Relaxed structures from a DFT study of interstitial H in amorphous Ga-Zn oxide (Ga:Zn = 1:5)

They can include metastable forms and reference structures, such as a clean host or a free molecule. Learned potentials proposed many of the starting structures, and made any amorphous part.

A periodic cell (Ga12HO78Zn60, charge +1), relaxed in HSE06:
151
Lattice="12.4633 0 0 0 12.4633 0 0 0 12.4633" pbc="T T T"
O 7.222 3.279 0.117
O 2.109 4.387 0.105
O 7.302 6.928 0.582
O 6.397 12.442 0.629
O 2.963 11.788 0.809
Zn 0.402 4.946 0.946
O 3.243 6.923 0.943
O 0.228 9.174 0.919
O 5.22 9.517 0.931
Zn 11.912 7.369 1.016
O 4.591 2.619 1.128
Zn 7.278 8.966 1.12
Zn 2.698 2.815 1.159
O 11.807 3.392 1.159
O 10.031 7.94 1.236
Zn 10.756 9.86 1.154
Zn 7.363 1.561 1.271
Zn 9.891 3.775 1.408
Zn 4.851 11.52 1.43
Zn 10.278 0.417 1.569
Ga 4.293 8.191 1.779
Zn 1.679 0.201 1.983
O 12.186 0.585 1.961
O 9.206 1.968 2.003
Zn 6.897 6.005 2.214
Zn 1.518 9.574 2.194
O 0.347 6.332 2.421
Zn 2.257 6.439 2.625
O 10.402 11.096 2.6
O 1.899 2.024 2.724
Zn 12.425 2.401 2.722
Zn 5.355 3.113 2.842
O 9.933 5.128 2.808
O 5.526 7.45 2.948
O 2.884 8.502 2.946
O 7.843 9.281 2.932
Zn 9.598 7.025 3.018
O 6.826 1.763 3.143
O 1.329 11.117 3.262
O 6.159 4.741 3.435
O 4.707 11.485 3.379
Zn 12.018 11.868 3.542
O 2.999 5.112 3.786
Zn 9.504 9.819 3.78
Zn 8.599 2.055 3.939
Zn 5.532 0.68 3.995
Ga 6.904 8.164 4.028
O 11.261 2.78 4.147
O 7.909 6.639 4.08
Zn 4.716 5.824 4.166
O 10.695 8.147 4.222
Zn 12.218 6.89 4.288
Zn 2.938 11.265 4.294
Ga 10.46 4.407 4.415
Zn 2.583 2.048 4.514
O 4.479 2.373 4.458
Zn 3.132 8.12 4.907
Zn 7.379 4.954 5.095
O 1.507 7.061 5.134
Zn 5.435 10.56 5.099
O 8.881 3.71 5.153
O 11.933 0.196 5.348
Zn 1.823 5.021 5.352
O 2.569 0.3 5.487
O 11.522 5.44 5.502
O 3.621 9.881 5.503
O 8.889 0.947 5.637
O 4.629 7.059 5.63
O 6.65 9.076 5.622
O 1.467 3.112 5.726
O 9.605 10.284 5.686
Zn 10.188 12.063 5.75
Zn 12.132 2.261 5.77
O 5.796 12.36 5.755
Zn 5.01 3.08 6.114
Zn 10.572 8.498 6.161
Zn 0.96 12.279 6.504
Zn 4.116 0.336 6.692
Zn 7.391 0.268 6.743
O 6.427 4.137 6.654
Zn 9.297 2.594 6.769
Ga 5.758 7.824 6.824
Zn 1.264 7.229 7.049
Zn 8.238 9.738 7.022
H 7.047 2.847 7.296
O 11.116 3.017 7.319
O 12.045 8.161 7.325
Zn 11.826 4.941 7.43
Zn 3.164 9.907 7.388
O 4.044 2.128 7.473
Zn 2.101 2.604 7.504
O 1.47 5.298 7.454
O 7.011 6.749 7.563
O 7.536 2.059 7.702
O 1.369 10.876 7.742
O 9.341 8.345 7.773
O 7.276 11.138 7.88
O 0.95 1.154 8.031
O 4.116 11.481 8.075
O 2.426 8.292 8.213
O 5.197 8.943 8.179
Zn 6.155 5.158 8.325
O 4.361 5.809 8.465
Zn 0.657 9.33 8.508
Ga 5.666 10.711 8.652
Ga 2.731 5.155 8.818
Zn 11.846 1.993 8.878
Zn 10.843 7.688 8.946
Zn 8.192 7.149 8.956
Zn 1.995 12.156 9.031
O 11.486 5.797 9.167
Zn 3.973 7.621 9.217
O 2.526 3.41 9.35
O 10.721 0.478 9.39
Zn 4.019 2.039 9.448
Zn 7.115 1.893 9.603
O 8.879 2.822 10.113
O 7.289 5.36 10.1
O 12.391 8.53 10.08
O 3.192 0.517 10.237
O 5.55 2.565 10.408
O 2.338 6.147 10.377
Zn 0.501 6.709 10.384
O 7.893 0.322 10.522
O 9.269 7.624 10.482
O 5.648 10.888 10.488
Ga 9.518 1.168 10.588
O 12.085 3.061 10.564
Zn 11.115 4.749 10.815
Zn 11.54 11.951 10.825
O 0.971 11.461 10.935
Zn 1.531 3.261 10.977
O 4.808 7.623 10.952
Zn 9.306 9.403 11.099
Ga 8.15 4.105 11.185
Zn 6.187 6.362 11.424
Zn 5.284 9.322 11.45
Zn 0.266 9.705 11.532
Ga 6.974 11.629 11.574
Ga 2.322 0.069 11.736
O 10.779 10.383 11.718
O 4.881 4.993 11.903
Ga 3.253 5.794 11.975
O 12.111 6.103 12.013
O 7.742 9.984 12.009
O 10.53 0.8 12.093
Ga 5.431 3.263 12.104
O 9.57 4.845 12.105
O 1.565 1.687 12.276
Zn 12.056 1.986 12.321
Zn 9.194 6.782 12.302

A periodic cell (Ga12HO78Zn60, charge +1), relaxed in r2SCAN:
151
Lattice="12.4633 0 0 0 12.4633 0 0 0 12.4633" pbc="T T T"
O 7.302 3.287 0.112
O 2.246 4.418 0.108
O 7.236 7.107 0.385
O 6.388 0.047 0.621
O 2.98 11.819 0.824
Zn 0.521 4.935 0.957
O 3.261 6.987 1.022
O 0.205 9.154 0.967
O 5.212 9.56 0.966
O 4.622 2.579 1.132
Zn 11.9 7.33 1.063
Zn 7.294 9.03 1.089
Zn 2.732 2.817 1.198
O 11.87 3.415 1.196
Zn 10.722 9.833 1.204
Zn 7.431 1.579 1.278
O 10.025 7.903 1.257
Zn 9.939 3.796 1.449
Zn 4.863 11.582 1.417
Zn 6.276 5.924 1.543
Zn 10.292 0.403 1.556
O 12.211 0.591 1.949
Ga 4.279 8.281 1.894
Zn 1.712 0.192 2.039
O 9.266 1.977 2.03
Zn 1.447 9.528 2.287
O 0.407 6.308 2.445
O 10.396 11.103 2.634
Zn 2.325 6.398 2.681
O 1.961 2.016 2.783
Zn 0.022 2.404 2.759
Zn 5.379 3.01 2.889
O 9.91 5.115 2.878
O 5.527 7.406 2.948
O 7.899 9.228 2.908
O 6.173 4.755 2.993
Zn 9.551 7.011 3.048
O 2.863 8.531 3.054
O 6.901 1.697 3.161
O 1.325 11.115 3.31
O 4.698 11.438 3.368
Zn 12.007 11.893 3.557
Zn 9.524 9.796 3.82
O 3.034 5.086 3.863
Zn 5.588 0.605 3.984
Zn 8.686 1.945 3.966
Ga 6.947 8.066 3.952
O 11.304 2.768 4.176
O 10.745 8.134 4.2
Zn 4.828 5.516 4.326
Zn 12.226 6.836 4.273
Zn 2.947 11.217 4.335
O 8.064 6.718 4.411
O 4.613 2.262 4.541
Ga 10.469 4.373 4.473
Zn 7.5 4.86 4.474
Zn 2.708 2.069 4.581
Zn 3.116 8.035 4.976
Zn 5.464 10.552 5.027
O 8.852 3.651 5.12
O 1.479 7.015 5.193
O 11.924 0.187 5.367
Zn 1.823 4.982 5.403
O 2.612 0.265 5.531
O 6.661 9.089 5.533
O 3.674 9.807 5.544
O 11.49 5.451 5.562
O 8.91 0.895 5.69
O 5.959 4.47 5.716
O 9.64 10.204 5.748
Zn 12.101 2.248 5.843
O 1.475 3.075 5.754
O 4.589 6.973 5.778
Zn 10.198 12.002 5.802
O 5.831 12.303 5.773
Zn 10.558 8.346 6.136
Zn 5.595 2.654 6.277
Zn 0.968 12.31 6.496
H 7.603 6.606 6.631
Zn 4.159 0.298 6.739
Ga 5.699 8.051 6.738
Zn 7.412 0.218 6.822
Zn 9.077 2.616 6.833
Zn 1.186 7.224 7.097
Zn 8.307 9.662 7.093
Zn 5.377 5.358 7.204
O 10.987 3.023 7.326
O 6.964 6.709 7.362
O 11.991 8.193 7.398
Zn 3.094 9.978 7.386
O 4.139 2.103 7.513
O 7.217 2.109 7.481
Zn 2.193 2.565 7.497
Zn 11.773 4.914 7.477
O 1.444 5.303 7.492
O 9.243 8.079 7.707
O 1.343 10.919 7.777
O 7.333 11.052 7.919
O 0.904 1.203 8.019
O 4.18 11.41 8.093
O 2.416 8.326 8.185
O 5.351 8.839 8.328
Zn 0.627 9.375 8.549
O 4.344 5.785 8.628
Ga 5.716 10.663 8.709
Zn 11.791 2.043 8.883
Ga 2.667 5.132 8.876
Zn 8.228 6.917 9.003
Zn 10.822 7.685 9.004
Zn 1.856 12.229 9.094
O 11.506 5.802 9.207
Zn 3.897 7.652 9.223
O 10.685 0.502 9.397
Zn 7.026 2.079 9.403
O 2.525 3.376 9.362
Zn 4.058 2.033 9.487
O 8.839 2.878 9.993
O 12.425 8.565 10.131
O 3.176 0.516 10.228
O 7.499 5.513 10.164
O 7.76 0.431 10.436
O 5.535 2.718 10.433
O 2.358 6.153 10.425
Zn 0.527 6.751 10.434
Ga 9.42 1.204 10.539
O 9.356 7.7 10.478
O 5.658 10.814 10.549
O 12.105 3.075 10.581
Zn 11.167 4.771 10.871
Zn 11.496 12.02 10.871
Zn 1.559 3.277 11.014
O 4.645 7.577 11.006
O 0.94 11.526 10.961
Zn 9.337 9.448 11.143
Ga 8.223 4.131 11.184
Zn 6.194 6.445 11.177
Zn 5.169 9.288 11.513
Zn 0.263 9.753 11.592
Ga 6.972 11.693 11.561
Ga 2.323 0.114 11.764
O 10.81 10.435 11.785
Ga 3.37 5.905 12.014
O 10.446 0.881 12.081
O 12.182 6.095 12.052
O 7.862 10.148 12.089
Ga 5.492 3.302 12.164
O 9.627 4.862 12.152
O 1.565 1.73 12.31
Zn 12.035 2.002 12.34
O 5.086 5.146 12.255
Zn 9.16 6.808 12.283

A periodic cell (Ga12HO78Zn60, charge +1), relaxed in HSE06:
151
Lattice="12.4633 0 0 0 12.4633 0 0 0 12.4633" pbc="T T T"
O 7.294 3.292 0.106
O 2.24 4.413 0.111
O 7.235 7.1 0.391
O 6.384 0.043 0.616
O 2.97 11.823 0.813
Zn 0.512 4.934 0.953
O 3.27 6.978 1.017
O 0.217 9.151 0.96
O 5.194 9.562 0.957
O 4.625 2.59 1.127
Zn 11.911 7.33 1.061
Zn 7.28 9.028 1.091
Zn 2.735 2.807 1.189
O 11.863 3.414 1.196
Zn 10.734 9.82 1.204
Zn 7.422 1.579 1.276
O 10.035 7.894 1.258
Zn 4.854 11.582 1.414
Zn 9.936 3.796 1.457
Zn 10.301 0.403 1.558
Zn 6.255 5.932 1.559
Ga 4.278 8.277 1.883
Zn 1.708 0.195 2.036
O 12.21 0.589 1.961
O 9.261 1.966 2.029
Zn 1.456 9.533 2.281
O 0.413 6.304 2.441
O 10.408 11.093 2.633
Zn 2.33 6.399 2.683
O 1.964 2.016 2.779
Zn 0.021 2.401 2.753
Zn 5.387 3.013 2.886
O 9.908 5.114 2.887
O 5.544 7.429 2.921
O 7.91 9.219 2.905
O 6.164 4.764 3.015
O 2.866 8.521 3.041
Zn 9.553 7.01 3.057
O 6.895 1.695 3.156
O 1.336 11.114 3.305
O 4.699 11.449 3.366
Zn 12.018 11.883 3.558
Zn 9.528 9.798 3.822
O 3.03 5.091 3.872
Ga 6.949 8.069 3.945
Zn 5.58 0.615 3.993
Zn 8.674 1.941 3.964
O 11.319 2.779 4.179
O 10.749 8.132 4.205
Zn 12.23 6.834 4.271
Zn 2.952 11.214 4.338
Zn 4.819 5.476 4.365
O 8.058 6.726 4.419
O 4.613 2.271 4.542
Ga 10.472 4.369 4.473
Zn 7.5 4.869 4.489
Zn 2.707 2.066 4.578
Zn 3.125 8.031 4.965
Zn 5.462 10.563 5.024
O 8.855 3.649 5.111
O 1.482 7.019 5.19
O 11.928 0.18 5.369
Zn 1.815 4.981 5.406
O 2.615 0.261 5.531
O 6.655 9.094 5.515
O 3.68 9.803 5.543
O 11.492 5.446 5.557
O 8.91 0.891 5.692
O 5.968 4.462 5.746
Zn 12.105 2.253 5.845
O 1.482 3.072 5.76
O 4.603 6.975 5.767
O 9.649 10.212 5.751
Zn 10.205 12.011 5.821
O 5.835 12.31 5.774
Zn 10.568 8.36 6.14
Zn 5.589 2.648 6.287
Zn 0.974 12.307 6.497
H 7.61 6.635 6.619
Zn 4.159 0.291 6.742
Ga 5.698 8.064 6.717
Zn 7.41 0.22 6.826
Zn 9.069 2.616 6.823
Zn 1.196 7.222 7.09
Zn 8.326 9.667 7.099
Zn 5.422 5.378 7.232
O 10.982 3.026 7.326
O 6.976 6.734 7.35
O 12.001 8.191 7.393
Zn 3.099 9.985 7.387
O 4.135 2.094 7.518
O 7.218 2.103 7.493
Zn 2.192 2.556 7.502
Zn 11.768 4.917 7.476
O 1.443 5.304 7.5
O 9.252 8.081 7.713
O 1.347 10.919 7.779
O 7.342 11.048 7.923
O 0.89 1.205 8.016
O 4.201 11.402 8.087
O 2.425 8.326 8.178
O 5.357 8.84 8.308
Zn 0.644 9.361 8.536
O 4.331 5.783 8.617
Ga 5.727 10.656 8.704
Zn 11.773 2.039 8.88
Ga 2.664 5.13 8.878
Zn 8.238 6.918 9.008
Zn 10.833 7.691 9.005
Zn 1.813 12.236 9.106
O 11.5 5.806 9.207
Zn 3.913 7.648 9.209
O 10.671 0.5 9.402
Zn 7.03 2.074 9.418
O 2.524 3.378 9.362
Zn 4.048 2.025 9.491
O 8.834 2.875 10.013
O 12.438 8.566 10.126
O 3.161 0.506 10.223
O 7.494 5.517 10.169
O 7.767 0.427 10.449
O 5.528 2.708 10.436
O 2.355 6.138 10.428
Zn 0.526 6.75 10.436
Ga 9.419 1.204 10.547
O 9.355 7.708 10.48
O 5.665 10.813 10.538
O 12.102 3.077 10.578
Zn 11.162 4.774 10.869
Zn 11.476 12.009 10.875
Zn 1.554 3.277 11.011
O 4.649 7.589 10.994
O 0.926 11.534 10.961
Zn 9.319 9.456 11.142
Ga 8.218 4.138 11.187
Zn 6.189 6.448 11.198
Zn 5.144 9.302 11.509
Zn 0.258 9.754 11.587
Ga 6.965 11.69 11.561
Ga 2.315 0.113 11.758
O 10.804 10.423 11.784
Ga 3.36 5.893 12.015
O 12.181 6.092 12.049
O 10.452 0.878 12.078
O 9.62 4.862 12.149
O 7.849 10.148 12.09
Ga 5.49 3.306 12.158
O 1.563 1.726 12.303
Zn 12.032 2.014 12.334
O 5.075 5.143 12.25
Zn 9.158 6.809 12.284

A periodic cell (Ga12HO78Zn60, charge +1), relaxed in r2SCAN:
151
Lattice="12.4633 0 0 0 12.4633 0 0 0 12.4633" pbc="T T T"
O 7.263 3.247 0.07
O 2.142 4.359 0.097
O 7.251 6.98 0.54
O 6.423 12.455 0.62
O 2.963 11.791 0.83
O 0.206 9.166 0.929
O 5.207 9.544 0.902
Zn 0.456 4.928 0.974
O 3.343 6.841 1.007
Zn 11.944 7.338 1.028
O 4.613 2.581 1.124
Zn 7.254 9.024 1.098
Zn 2.716 2.78 1.158
O 11.837 3.387 1.171
O 10.053 7.914 1.229
Zn 10.74 9.847 1.168
Zn 7.42 1.556 1.252
Zn 9.912 3.786 1.392
Zn 4.861 11.539 1.4
Zn 10.298 0.422 1.553
Ga 4.293 8.23 1.797
O 12.214 0.594 1.945
Zn 1.716 0.212 2.034
O 9.245 1.988 1.99
Zn 6.639 6.085 2.118
Zn 1.486 9.566 2.211
O 0.454 6.329 2.424
O 10.415 11.109 2.595
Zn 0 2.401 2.749
Zn 2.388 6.349 2.699
O 1.949 2.042 2.774
Zn 5.416 3.052 2.832
O 10.042 5.127 2.806
O 2.855 8.493 2.941
O 7.875 9.377 2.886
Zn 9.611 7.007 2.98
O 5.511 7.568 3.006
O 6.894 1.728 3.137
O 6.094 4.763 3.313
O 1.322 11.111 3.281
O 4.707 11.496 3.353
Zn 12.017 11.889 3.543
Zn 9.53 9.834 3.79
Zn 8.678 2.044 3.937
Zn 5.559 0.679 3.983
O 2.956 5.07 4.002
O 7.95 6.689 3.994
Ga 6.956 8.215 3.955
O 11.222 2.708 4.141
Zn 12.234 6.928 4.234
O 10.696 8.142 4.23
Zn 2.946 11.274 4.287
Ga 10.515 4.38 4.418
Zn 2.716 2.154 4.563
O 4.634 2.405 4.581
Zn 4.695 5.141 4.721
Zn 7.431 4.999 4.861
Zn 3.08 8.115 4.875
Zn 5.442 10.557 5.032
O 8.883 3.764 5.146
O 1.466 7.114 5.167
O 11.93 0.181 5.352
Zn 1.548 4.989 5.383
O 2.585 0.322 5.459
O 11.701 5.354 5.465
O 3.642 9.85 5.475
O 8.893 0.973 5.649
O 6.642 9.078 5.571
O 9.607 10.287 5.708
O 5.801 12.326 5.74
Zn 12.075 2.221 5.802
O 1.418 3.05 5.751
Zn 10.176 12.08 5.757
O 4.496 7.037 5.921
O 5.98 4.6 6.168
Zn 10.568 8.5 6.168
Zn 5.567 2.736 6.37
Zn 0.981 12.303 6.483
Zn 4.118 0.335 6.661
Zn 7.386 0.29 6.749
H 4.153 6.518 6.706
Zn 9.096 2.662 6.83
Ga 5.87 7.968 6.863
Zn 1.207 7.24 7.076
Zn 8.324 9.812 7.146
O 11.007 3.013 7.316
O 12.012 8.184 7.363
Zn 3.145 9.906 7.352
O 4.105 2.1 7.505
O 7.237 2.152 7.483
Zn 2.168 2.574 7.483
Zn 11.794 4.884 7.481
O 1.392 5.309 7.493
O 7.027 6.792 7.586
O 1.356 10.879 7.72
O 9.334 8.341 7.801
O 7.257 11.163 7.892
O 0.952 1.164 8.026
Zn 6.082 5.195 8.109
O 4.064 11.494 8.059
O 2.411 8.304 8.209
O 5.191 8.988 8.216
O 4.266 5.863 8.292
Zn 0.639 9.363 8.537
Ga 5.629 10.768 8.663
Ga 2.686 5.144 8.822
Zn 11.828 1.994 8.853
Zn 8.19 7.1 9.017
Zn 10.831 7.687 8.981
Zn 2.006 12.153 9.009
O 11.474 5.796 9.189
Zn 3.925 7.653 9.242
O 2.549 3.397 9.349
O 10.712 0.469 9.368
Zn 7.077 1.935 9.39
Zn 4.037 1.992 9.461
O 8.861 2.831 9.968
O 7.281 5.346 10.005
O 12.397 8.52 10.098
O 3.159 0.507 10.252
O 7.843 0.361 10.432
O 5.572 2.519 10.399
O 2.379 6.167 10.384
Zn 0.52 6.7 10.398
Ga 9.477 1.182 10.532
O 9.279 7.605 10.516
O 5.574 10.945 10.494
O 12.087 3.051 10.551
Zn 11.129 4.741 10.834
Zn 11.515 11.966 10.827
O 4.832 7.618 10.921
O 0.938 11.453 10.946
Zn 1.541 3.222 10.969
Ga 8.147 4.08 11.107
Zn 9.287 9.394 11.116
Zn 6.208 6.345 11.357
Zn 5.369 9.311 11.417
Zn 0.24 9.707 11.547
Ga 6.946 11.684 11.521
O 10.747 10.392 11.733
Ga 2.291 0.05 11.754
O 4.92 4.962 11.855
O 7.662 9.977 11.92
Ga 3.291 5.764 11.994
O 12.145 6.075 12.026
O 10.484 0.83 12.068
Ga 5.459 3.219 12.091
O 9.554 4.829 12.077
O 1.553 1.684 12.29
Zn 12.043 1.979 12.322
Zn 9.167 6.76 12.332

A periodic cell (Ga12HO78Zn60, charge +1), relaxed in HSE06:
151
Lattice="12.4633 0 0 0 12.4633 0 0 0 12.4633" pbc="T T T"
O 7.255 3.255 0.066
O 2.139 4.359 0.097
O 7.251 6.984 0.542
O 6.413 12.456 0.616
O 2.957 11.798 0.816
O 0.221 9.163 0.921
O 5.192 9.538 0.904
Zn 0.449 4.928 0.963
O 3.344 6.836 1.002
Zn 11.951 7.341 1.021
O 4.615 2.6 1.118
Zn 7.248 9.026 1.101
Zn 2.719 2.777 1.151
O 11.835 3.387 1.171
O 10.061 7.908 1.228
Zn 10.752 9.837 1.167
Zn 7.407 1.561 1.253
Zn 9.913 3.784 1.403
Zn 4.854 11.539 1.402
Zn 10.304 0.421 1.554
Ga 4.293 8.216 1.795
Zn 1.71 0.215 2.024
O 12.213 0.592 1.953
O 9.24 1.977 1.993
Zn 6.651 6.094 2.133
Zn 1.497 9.569 2.206
O 0.45 6.325 2.418
O 10.426 11.099 2.597
Zn 0.001 2.398 2.742
Zn 2.38 6.351 2.698
O 1.953 2.041 2.768
Zn 5.415 3.052 2.837
O 10.039 5.123 2.817
O 2.857 8.482 2.934
O 7.882 9.373 2.889
Zn 9.615 7.005 2.981
O 5.517 7.577 2.998
O 6.886 1.725 3.135
O 6.092 4.763 3.315
O 1.334 11.113 3.271
O 4.707 11.497 3.353
Zn 12.028 11.879 3.542
Zn 9.534 9.836 3.796
Zn 8.664 2.034 3.937
Ga 6.96 8.216 3.95
Zn 5.558 0.677 3.993
O 2.958 5.084 4.009
O 7.939 6.686 3.974
O 11.241 2.717 4.146
Zn 12.236 6.918 4.234
O 10.695 8.136 4.234
Zn 2.95 11.272 4.29
Ga 10.516 4.374 4.42
Zn 2.713 2.141 4.562
O 4.63 2.397 4.579
Zn 4.7 5.15 4.715
Zn 7.43 4.994 4.855
Zn 3.086 8.114 4.873
Zn 5.437 10.557 5.037
O 8.882 3.76 5.138
O 1.468 7.118 5.162
O 11.934 0.176 5.351
Zn 1.556 4.987 5.389
O 2.59 0.315 5.467
O 11.692 5.354 5.465
O 3.638 9.848 5.477
O 6.634 9.07 5.558
O 8.892 0.965 5.652
O 9.619 10.291 5.715
O 5.806 12.323 5.744
Zn 12.081 2.228 5.807
O 1.428 3.047 5.756
Zn 10.185 12.086 5.773
O 4.502 7.037 5.927
O 5.978 4.592 6.164
Zn 10.571 8.498 6.17
Zn 5.559 2.732 6.37
Zn 0.984 12.303 6.483
Zn 4.121 0.323 6.674
H 4.159 6.524 6.71
Zn 7.383 0.289 6.757
Zn 9.086 2.66 6.818
Ga 5.882 7.964 6.854
Zn 1.214 7.238 7.067
Zn 8.354 9.821 7.163
O 11 3.018 7.314
O 12.019 8.183 7.359
Zn 3.144 9.922 7.356
O 4.104 2.091 7.507
O 7.234 2.145 7.492
Zn 2.17 2.564 7.487
Zn 11.79 4.89 7.479
O 1.393 5.311 7.496
O 7.039 6.787 7.571
O 1.356 10.885 7.727
O 9.34 8.333 7.806
O 7.272 11.158 7.901
O 0.93 1.171 8.022
Zn 6.072 5.209 8.088
O 4.094 11.476 8.059
O 2.419 8.308 8.196
O 5.224 8.972 8.219
O 4.256 5.864 8.283
Zn 0.651 9.35 8.521
Ga 5.647 10.75 8.662
Ga 2.683 5.145 8.822
Zn 11.803 1.997 8.852
Zn 8.201 7.078 9.014
Zn 10.841 7.695 8.985
Zn 1.94 12.168 9.033
O 11.468 5.801 9.187
Zn 3.938 7.654 9.225
O 2.55 3.402 9.345
O 10.695 0.47 9.375
Zn 7.078 1.935 9.405
Zn 4.034 1.987 9.463
O 8.853 2.831 9.989
O 7.287 5.361 10.023
O 12.411 8.526 10.094
O 3.148 0.5 10.24
O 7.843 0.362 10.448
O 5.565 2.523 10.4
O 2.372 6.153 10.383
Zn 0.518 6.704 10.397
Ga 9.471 1.184 10.541
O 12.086 3.056 10.549
O 9.281 7.619 10.515
O 5.593 10.932 10.491
Zn 11.125 4.747 10.832
Zn 11.494 11.962 10.834
O 4.82 7.626 10.917
O 0.928 11.47 10.94
Zn 1.538 3.228 10.964
Ga 8.146 4.09 11.115
Zn 9.277 9.405 11.115
Zn 6.193 6.353 11.368
Zn 5.327 9.321 11.427
Zn 0.241 9.715 11.541
Ga 6.946 11.681 11.528
Ga 2.29 0.057 11.746
O 10.753 10.385 11.733
O 4.91 4.964 11.847
O 7.681 10 11.946
Ga 3.284 5.761 11.991
O 12.146 6.075 12.022
O 10.488 0.833 12.066
Ga 5.458 3.23 12.085
O 9.552 4.831 12.08
O 1.554 1.684 12.282
Zn 12.042 1.992 12.315
Zn 9.164 6.766 12.325

A periodic cell (Ga12HO78Zn60, charge -1), relaxed in r2SCAN:
151
Lattice="12.4633 0 0 0 12.4633 0 0 0 12.4633" pbc="T T T"
O 7.31 3.257 0.125
O 2.241 4.403 0.147
O 7.255 7.065 0.388
O 6.418 12.462 0.614
O 2.966 11.83 0.845
O 5.189 9.593 0.933
Zn 0.521 4.944 0.991
O 3.237 6.994 1.026
O 0.181 9.163 0.956
Zn 11.906 7.324 1.059
Zn 7.285 8.981 1.075
O 4.638 2.581 1.151
Zn 2.744 2.8 1.204
O 11.879 3.409 1.197
O 10.025 7.895 1.21
Zn 10.688 9.825 1.156
Zn 7.407 1.564 1.266
Zn 9.944 3.784 1.433
Zn 4.858 11.575 1.412
Zn 10.282 0.404 1.565
Zn 6.316 5.968 1.64
Ga 4.257 8.31 1.86
Zn 1.686 0.198 2.047
O 12.193 0.615 1.978
O 9.247 1.975 2.022
Zn 1.419 9.513 2.287
O 0.411 6.321 2.467
O 10.396 11.102 2.591
Zn 2.336 6.411 2.735
O 1.952 2.022 2.786
Zn 0.015 2.423 2.781
O 9.96 5.134 2.82
Zn 5.373 3.076 2.913
O 5.565 7.502 2.865
O 7.886 9.318 2.872
Zn 9.573 7.03 2.992
O 2.851 8.541 3.047
O 6.853 1.702 3.136
O 6.142 4.81 3.104
O 1.278 11.109 3.296
O 4.663 11.464 3.363
Zn 11.979 11.901 3.574
O 3.083 5.054 3.846
Zn 9.52 9.809 3.806
Zn 8.622 1.989 3.945
Ga 6.941 8.148 3.934
Zn 5.535 0.633 3.985
O 11.272 2.801 4.171
O 8.065 6.769 4.231
O 10.758 8.163 4.185
Zn 12.21 6.824 4.329
Zn 2.898 11.246 4.317
Ga 10.416 4.401 4.44
Zn 4.819 5.519 4.509
Zn 2.682 2.1 4.588
O 4.594 2.309 4.563
Zn 7.467 4.998 4.648
Zn 3.094 8.067 5.003
Zn 5.406 10.548 5.047
O 8.8 3.67 5.086
O 1.485 6.978 5.189
O 11.901 0.223 5.374
Zn 1.952 4.969 5.432
O 2.553 0.298 5.494
O 6.665 9.139 5.517
O 3.596 9.87 5.523
O 11.338 5.491 5.593
O 8.838 0.925 5.659
O 1.429 3.082 5.734
O 4.623 7.082 5.695
O 9.629 10.266 5.707
Zn 10.159 12.064 5.78
O 5.759 12.322 5.77
Zn 12.06 2.328 5.857
O 5.973 4.513 5.883
Zn 10.574 8.377 6.136
Zn 5.522 2.703 6.321
Zn 0.939 12.349 6.527
Zn 4.081 0.35 6.704
Zn 7.356 0.24 6.79
Zn 8.993 2.643 6.825
Ga 5.809 7.99 6.757
Zn 8.305 9.691 7.09
Zn 1.197 7.032 7.154
O 10.889 2.963 7.335
O 12.072 8.113 7.344
O 1.902 5.242 7.427
Zn 3.152 9.915 7.407
O 4.071 2.138 7.524
O 7.167 2.116 7.505
Zn 2.121 2.715 7.533
Zn 10.933 5.021 7.517
O 6.969 6.851 7.531
Zn 5.824 5.333 7.554
O 9.387 8.264 7.723
O 1.352 10.915 7.762
H 9.306 5.335 7.912
O 7.283 11.085 7.886
O 0.942 1.23 8.051
O 4.088 11.51 8.104
O 2.429 8.256 8.194
O 5.144 8.993 8.163
Zn 0.677 9.318 8.476
Zn 8.452 6.621 8.734
Ga 5.651 10.736 8.661
Zn 11.794 2.045 8.877
Ga 2.9 5.107 8.94
O 4.583 5.745 8.855
Zn 10.876 7.7 9.005
Zn 1.982 12.202 9.043
O 11.66 5.817 9.213
Zn 3.978 7.651 9.202
O 10.709 0.478 9.392
Zn 7.039 2.054 9.433
O 2.568 3.376 9.445
Zn 4.049 2.008 9.493
O 8.853 2.826 10.011
O 0.01 8.551 10.1
O 7.497 5.418 10.177
O 3.184 0.503 10.278
O 7.791 0.392 10.429
Zn 0.609 6.733 10.401
O 9.388 7.587 10.425
Ga 9.448 1.166 10.539
O 5.537 2.655 10.463
O 2.432 6.135 10.452
O 5.614 10.885 10.501
O 12.094 3.064 10.59
Zn 11.208 4.808 10.854
Zn 11.502 11.967 10.85
Zn 1.539 3.29 11.041
O 4.726 7.625 10.992
O 0.932 11.493 10.99
Zn 6.201 6.405 11.11
Zn 9.292 9.343 11.058
Ga 8.242 4.094 11.193
Zn 5.279 9.315 11.475
Ga 6.969 11.665 11.531
Zn 0.244 9.717 11.57
O 10.746 10.377 11.72
Ga 2.288 0.095 11.778
O 12.241 6.103 12.05
O 7.765 10.03 11.969
O 10.464 0.836 12.085
O 9.665 4.825 12.138
Ga 3.378 5.875 12.056
Ga 5.5 3.309 12.173
Zn 9.148 6.771 12.226
O 1.551 1.72 12.328
Zn 12.027 1.995 12.342
O 5.088 5.138 12.264
